Relaxed surfaces of CsHfLiTe3 (Cmcm)

Miller indices refer to the conventional cell with roughly a = 4.2 Å, b = 16.6 Å, c = 11.2 Å. A slab's termination, or an adsorbate's site, needn't be the most stable one. Unless it was free, the lattice is the bulk crystal's, which may come from another functional.

A (011) slab (4 Cs, 4 Hf, 4 Li and 12 Te atoms), relaxed in r2SCAN+rVV10:
24
Lattice="4.2145 0 0 0 19.9813 0 0 0 26.3978" pbc="T T F"
Li 0 1.702 7.992
Te 2.107 3.092 8.835
Te 0 19.392 9.363
Te 2.107 8.913 10.135
Hf 2.107 0.988 10.598
Cs 0 5.559 10.822
Cs 0 15.684 11.038
Hf 0 10.566 11.261
Te 2.107 12.545 11.325
Te 0 2.071 12.337
Te 2.107 18.341 12.557
Li 2.107 8.425 12.846
Li 0 19.681 13.552
Te 0 9.765 13.841
Te 2.107 6.054 14.061
Te 0 15.561 15.072
Hf 2.107 17.54 15.137
Cs 2.107 12.422 15.36
Cs 2.107 2.565 15.576
Hf 0 7.137 15.8
Te 0 19.193 16.263
Te 2.107 8.714 17.035
Te 0 5.032 17.562
Li 2.107 6.422 18.406

A (011) slab with CO added as an adsorbate (1 C, 8 Cs, 8 Hf, 8 Li, 1 O and 24 Te atoms), relaxed in r2SCAN+rVV10 with the first 24 atoms held:
50
Lattice="8.429 0 0 0 19.9813 0 0 0 26.3978" pbc="T T F"
Li 0 1.702 6.742
Li 4.214 1.702 6.742
Te 2.107 3.092 7.585
Te 6.322 3.092 7.585
Te 0 19.392 8.113
Te 4.214 19.392 8.113
Te 2.107 8.913 8.885
Te 6.322 8.913 8.885
Hf 2.107 0.988 9.348
Hf 6.322 0.988 9.348
Cs 0 5.559 9.572
Cs 4.214 5.559 9.572
Cs 0 15.684 9.788
Cs 4.214 15.684 9.788
Hf 0 10.566 10.011
Hf 4.214 10.566 10.011
Te 2.107 12.545 10.075
Te 6.322 12.545 10.075
Te 0 2.071 11.087
Te 4.214 2.071 11.087
Te 2.107 18.341 11.307
Te 6.322 18.341 11.307
Li 2.107 8.425 11.596
Li 6.322 8.425 11.596
Li 0.017 19.669 12.309
Li 4.197 19.669 12.31
Te 0 9.759 12.589
Te 4.214 9.759 12.589
Te 2.108 6.051 12.808
Te 6.322 6.055 12.807
Te 4.239 15.541 13.844
Te 8.404 15.541 13.842
Hf 2.108 17.508 13.931
Hf 6.321 17.542 13.885
Cs 2.107 12.406 14.102
Cs 6.322 12.381 14.145
Cs 2.107 2.553 14.311
Cs 6.322 2.568 14.3
Hf 0.002 7.123 14.551
Hf 4.215 7.118 14.555
Te 4.242 19.189 15.032
Te 8.4 19.19 15.031
Te 2.109 8.704 15.779
Te 6.323 8.7 15.783
C 2.099 16.836 16.125
Te 0.001 5.019 16.311
Te 4.213 5.015 16.315
Li 2.108 6.413 17.154
Li 6.321 6.407 17.154
O 2.096 16.496 17.208

A (011) slab with CO added as an adsorbate (1 C, 8 Cs, 8 Hf, 8 Li, 1 O and 24 Te atoms), relaxed in r2SCAN+rVV10 with the first 24 atoms held:
50
Lattice="8.429 0 0 0 19.9813 0 0 0 26.3978" pbc="T T F"
Li 0 1.702 6.742
Li 4.214 1.702 6.742
Te 2.107 3.092 7.585
Te 6.322 3.092 7.585
Te 0 19.392 8.113
Te 4.214 19.392 8.113
Te 2.107 8.913 8.885
Te 6.322 8.913 8.885
Hf 2.107 0.988 9.348
Hf 6.322 0.988 9.348
Cs 0 5.559 9.572
Cs 4.214 5.559 9.572
Cs 0 15.684 9.788
Cs 4.214 15.684 9.788
Hf 0 10.566 10.011
Hf 4.214 10.566 10.011
Te 2.107 12.545 10.075
Te 6.322 12.545 10.075
Te 0 2.071 11.087
Te 4.214 2.071 11.087
Te 2.107 18.341 11.307
Te 6.322 18.341 11.307
Li 2.107 8.425 11.596
Li 6.322 8.425 11.596
Li 0 19.68 12.303
Li 4.215 19.68 12.303
Te 0 9.764 12.589
Te 4.215 9.763 12.588
Te 2.106 6.048 12.808
Te 6.324 6.05 12.803
Te 0 15.562 13.833
Te 4.216 15.562 13.833
Hf 2.108 17.541 13.885
Hf 6.322 17.541 13.885
Cs 2.108 12.425 14.1
Cs 6.322 12.419 14.11
Cs 2.106 2.554 14.324
Cs 6.329 2.558 14.319
Hf 0.006 7.113 14.559
Hf 4.219 7.107 14.551
Te 0.001 19.188 15.017
Te 4.215 19.19 15.016
Te 2.109 8.703 15.764
Te 6.32 8.698 15.778
Te 0.002 5.027 16.327
Te 4.223 5.008 16.307
Li 2.138 6.408 17.199
Li 6.315 6.411 17.156
C 1.31 7.394 18.889
O 0.683 8.017 19.59
